Relaxed structures: P63/mmc Cr2AlC(0001) on P6/mmm YbSi2(10-11)

12 cells of Cr2AlC(0001) on 4 of YbSi2(10-11), with [11-20] along [2-1-1-3]; the film is strained by +3.3% and +1.4% in the plane and −2.0% along its normal. The learned potential PET-MAD placed the film on the substrate, for up to three pairs of terminations. DFT then relaxed up to 6 Å on each side of the interface, with the rest of the substrate held and the rest of the film rigid, and the same atoms of each slab alone.

The interface (24 Al, 24 C, 48 Cr, 40 Si and 20 Yb atoms), relaxed in r2SCAN+rVV10:
156
Lattice="1.9981 5.4352 0 -13.9863 5.4352 0 0 0 38.4" pbc="T T F"
Si -9.992 4.422 7.078
Si -5.996 4.422 7.078
Si -2 4.422 7.078
Si -11.99 9.857 7.078
Yb -3.998 2.106 7.682
Yb -0.002 2.106 7.682
Yb -9.992 7.541 7.682
Yb -5.996 7.541 7.682
Si -11.987 5.156 8.052
Si -7.991 5.156 8.052
Si -3.995 5.156 8.052
Si 0.001 5.156 8.052
Si -1.999 1.137 9.896
Si -11.989 6.573 9.896
Si -7.993 6.573 9.896
Si -3.997 6.573 9.896
Yb -9.99 4.264 10.353
Yb -5.994 4.264 10.353
Yb -1.998 4.264 10.353
Yb -11.988 9.699 10.353
Si -3.995 1.916 10.772
Si 0.001 1.916 10.772
Si -9.989 7.351 10.772
Si -5.993 7.351 10.772
Si -7.992 3.378 12.586
Si -3.996 3.378 12.586
Si 0 3.378 12.586
Si -9.99 8.814 12.586
Yb -1.998 1.028 13.031
Yb -11.988 6.463 13.031
Yb -7.992 6.463 13.031
Yb -3.996 6.463 13.031
Si -9.99 4.113 13.476
Si -5.994 4.113 13.476
Si -1.998 4.113 13.476
Si -11.988 9.548 13.476
Si -5.925 5.609 15.221
Si -1.92 5.71 15.216
Si 0.013 0.193 15.291
Si -10.204 5.6 15.256
Yb -8.072 3.238 15.645
Yb -0.062 3.343 15.617
Yb -9.932 8.557 15.594
Yb -3.937 3.372 15.662
Si -8.047 6.217 16.007
Si -3.955 6.59 16.057
Si -1.924 1.174 16.311
Si -12.11 6.668 16.438
Si -7.937 7.571 17.874
Yb -11.899 10.021 18.014
Yb -10.197 5.134 18.111
Yb -5.819 5.652 18.119
Yb -2.112 5.91 18.114
Si -5.873 2.724 18.699
Si -8.054 3.442 18.739
Si -3.545 3.49 18.728
Si -0.438 3.642 18.75
Si -10.05 7.948 18.744
Si -1.406 1.333 18.796
Si -12.569 7.055 18.82
Cr -8.224 6.965 20.489
Cr -1.726 2.805 20.61
Cr -0.601 5.471 20.584
Cr -11.041 6.535 20.629
Cr -5.321 7.386 20.628
Cr 0.156 0.606 20.655
Cr -4.539 2.36 20.675
Cr 1.114 3.234 20.659
Cr -9.137 4.151 20.711
Cr -6.349 4.49 20.663
Cr -3.54 4.99 20.669
Cr -10.026 9.182 20.709
C -6.641 6.264 21.537
C -9.435 5.87 21.594
C -8.454 8.55 21.646
C -2.969 1.712 21.671
C -0.14 2.206 21.715
C -4.805 3.982 21.729
C -1.971 4.463 21.661
C 0.868 4.924 21.683
C -12.284 5.418 21.691
C -3.805 6.683 21.667
C -11.282 8.119 21.721
C -7.623 3.543 21.757
Cr -1.422 1.147 22.729
Cr -3.235 3.38 22.736
Cr -0.426 3.851 22.721
Cr -10.723 4.824 22.694
Cr -7.895 5.28 22.669
Cr -5.112 5.673 22.688
Cr -2.229 6.098 22.693
Cr -9.708 7.492 22.713
Cr -6.918 7.887 22.692
Cr -11.581 9.78 22.72
Cr -6.079 2.909 22.761
Cr -12.564 7.057 22.757
Al 0.139 0.528 24.796
Al -4.515 2.315 24.794
Al -1.686 2.789 24.794
Al 1.141 3.26 24.795
Al -9.178 4.152 24.768
Al -6.365 4.611 24.78
Al -3.536 5.056 24.777
Al -0.703 5.504 24.787
Al -10.998 6.416 24.784
Al -8.185 6.859 24.785
Al -5.377 7.297 24.786
Al -10.004 9.144 24.775
Cr -1.412 1.139 26.842
Cr -6.074 2.951 26.842
Cr -3.244 3.404 26.842
Cr -0.413 3.857 26.842
Cr -10.736 4.763 26.842
Cr -7.906 5.215 26.842
Cr -5.075 5.668 26.842
Cr -2.245 6.121 26.842
Cr -12.568 7.027 26.842
Cr -9.737 7.48 26.842
Cr -6.907 7.933 26.842
Cr -11.569 9.745 26.842
C -2.963 1.746 27.9
C -0.133 2.199 27.9
C -7.625 3.557 27.9
C -4.795 4.01 27.9
C -1.964 4.463 27.9
C 0.866 4.916 27.9
C -12.288 5.369 27.9
C -9.457 5.822 27.9
C -6.626 6.275 27.9
C -3.796 6.728 27.9
C -11.289 8.087 27.9
C -8.458 8.54 27.9
Cr 0.144 0.541 28.929
Cr -4.518 2.353 28.929
Cr -1.687 2.805 28.929
Cr 1.143 3.259 28.929
Cr -9.18 4.164 28.929
Cr -6.349 4.617 28.929
Cr -3.519 5.07 28.929
Cr -0.688 5.523 28.929
Cr -11.011 6.429 28.929
Cr -8.181 6.882 28.929
Cr -5.35 7.335 28.929
Cr -10.012 9.147 28.929
Al -1.41 1.141 31.066
Al -6.072 2.953 31.066
Al -3.242 3.405 31.066
Al -0.411 3.858 31.066
Al -10.734 4.764 31.066
Al -7.904 5.217 31.066
Al -5.073 5.67 31.066
Al -2.243 6.123 31.066
Al -12.566 7.029 31.066
Al -9.735 7.482 31.066
Al -6.905 7.935 31.066
Al -11.567 9.746 31.066

The strained slab of P63/mmc Cr2AlC(0001) alone (24 Al, 24 C and 48 Cr atoms), relaxed in r2SCAN+rVV10:
96
Lattice="1.9981 5.4352 0 -13.9863 5.4352 0 0 0 24" pbc="T T F"
Cr 0.136 0.454 6.809
Cr -4.526 2.266 6.809
Cr -1.696 2.719 6.809
Cr 1.135 3.172 6.809
Cr -9.188 4.077 6.809
Cr -6.358 4.53 6.809
Cr -3.527 4.983 6.809
Cr -0.696 5.436 6.809
Cr -11.02 6.342 6.809
Cr -8.189 6.795 6.809
Cr -5.359 7.248 6.809
Cr -10.021 9.06 6.809
C -2.973 1.66 7.788
C -0.142 2.113 7.788
C -7.635 3.472 7.788
C -4.805 3.925 7.788
C -1.974 4.378 7.788
C 0.857 4.831 7.788
C -12.297 5.284 7.788
C -9.467 5.737 7.788
C -6.636 6.19 7.788
C -3.806 6.643 7.788
C -11.298 8.001 7.788
C -8.468 8.454 7.788
Cr -1.418 1.058 8.854
Cr -6.08 2.87 8.854
Cr -3.25 3.323 8.854
Cr -0.419 3.776 8.854
Cr -10.743 4.681 8.854
Cr -7.912 5.134 8.854
Cr -5.081 5.587 8.854
Cr -2.251 6.04 8.854
Cr -12.574 6.946 8.854
Cr -9.743 7.399 8.854
Cr -6.913 7.852 8.854
Cr -11.575 9.664 8.854
Al 0.132 0.44 10.917
Al -4.53 2.252 10.917
Al -1.699 2.704 10.917
Al 1.131 3.157 10.917
Al -9.192 4.063 10.917
Al -6.361 4.516 10.917
Al -3.531 4.969 10.917
Al -0.7 5.422 10.917
Al -11.023 6.328 10.917
Al -8.193 6.781 10.917
Al -5.362 7.234 10.917
Al -10.024 9.046 10.917
Cr -1.419 1.052 12.975
Cr -6.081 2.864 12.975
Cr -3.251 3.317 12.975
Cr -0.42 3.77 12.975
Cr -10.743 4.676 12.975
Cr -7.913 5.128 12.975
Cr -5.082 5.581 12.975
Cr -2.252 6.034 12.975
Cr -12.575 6.94 12.975
Cr -9.744 7.393 12.975
Cr -6.914 7.846 12.975
Cr -11.576 9.658 12.975
C -2.97 1.659 14.034
C -0.14 2.111 14.034
C -7.632 3.47 14.034
C -4.802 3.923 14.034
C -1.971 4.376 14.034
C 0.859 4.829 14.034
C -12.294 5.282 14.034
C -9.464 5.735 14.034
C -6.633 6.188 14.034
C -3.803 6.641 14.034
C -11.296 8 14.034
C -8.465 8.453 14.034
Cr 0.137 0.454 15.063
Cr -4.525 2.266 15.063
Cr -1.694 2.718 15.063
Cr 1.136 3.171 15.063
Cr -9.187 4.077 15.063
Cr -6.356 4.53 15.063
Cr -3.526 4.983 15.063
Cr -0.695 5.436 15.063
Cr -11.018 6.342 15.063
Cr -8.188 6.795 15.063
Cr -5.357 7.248 15.063
Cr -10.019 9.06 15.063
Al -1.417 1.054 17.2
Al -6.079 2.865 17.2
Al -3.249 3.318 17.2
Al -0.418 3.771 17.2
Al -10.741 4.677 17.2
Al -7.911 5.13 17.2
Al -5.08 5.583 17.2
Al -2.25 6.036 17.2
Al -12.573 6.942 17.2
Al -9.742 7.395 17.2
Al -6.912 7.848 17.2
Al -11.574 9.659 17.2
